Relaxed structures: WSe2 on BiI3

In the stack, the two sheets are strained by up to about 3% to share a cell.

The stack (Bi6I18Se32W16), relaxed in r2SCAN+rVV10:
72
Lattice="13.1642 0 0 -6.5821 11.4005 0 0 0 24.6187" pbc="T T F"
I 4.352 2.513 7.004
I 8.813 2.513 7.005
I 0 2.576 7.004
I -2.231 6.312 7.005
I 2.231 6.313 7.004
I 6.583 6.376 7.005
I -4.352 10.112 7.004
I 4.351 10.112 7.004
I 0 10.177 7.004
Bi 4.389 -0.001 8.808
Bi -2.192 3.8 8.805
Bi 2.194 3.802 8.808
Bi -4.387 7.601 8.805
Bi 4.386 7.601 8.807
Bi 2.194 11.398 8.807
I 6.58 1.219 10.613
I 2.226 1.285 10.616
I 10.94 1.281 10.607
I 0.005 5.026 10.616
I 4.346 5.089 10.613
I 8.816 5.09 10.604
I 6.58 8.833 10.608
I -2.227 8.892 10.616
I 2.229 8.887 10.618
Se 0.308 2.071 14.274
Se 3.606 2.073 14.279
Se 6.894 2.076 14.288
Se 10.178 2.075 14.286
Se -1.342 4.92 14.281
Se 1.957 4.92 14.274
Se 5.253 4.919 14.288
Se 8.534 4.919 14.296
Se -2.984 7.765 14.28
Se 0.309 7.77 14.271
Se 3.604 7.768 14.274
Se 6.894 7.764 14.286
Se -4.627 10.619 14.274
Se -1.335 10.623 14.274
Se 1.955 10.624 14.275
Se 5.246 10.621 14.273
W 0.31 0.17 15.948
W 3.601 0.17 15.948
W 1.956 3.02 15.948
W 0.309 5.87 15.947
W -1.336 8.721 15.947
W 1.956 8.72 15.945
W 5.247 8.72 15.95
W 6.891 0.17 15.951
W 10.183 0.17 15.95
W -1.335 3.02 15.953
W 5.247 3.02 15.958
W 8.537 3.02 15.963
W -2.982 5.87 15.958
W 3.601 5.87 15.951
W 6.891 5.87 15.963
W -4.626 8.72 15.953
Se 0.311 2.07 17.621
Se 3.599 2.069 17.624
Se 6.891 2.068 17.629
Se 10.185 2.068 17.627
Se -1.333 4.92 17.624
Se 1.955 4.92 17.622
Se 5.244 4.92 17.629
Se 8.539 4.921 17.632
Se -2.98 7.772 17.625
Se 0.31 7.77 17.619
Se 3.6 7.771 17.621
Se 6.891 7.773 17.627
Se -4.626 10.621 17.621
Se -1.336 10.62 17.622
Se 1.956 10.619 17.621
Se 5.247 10.62 17.622
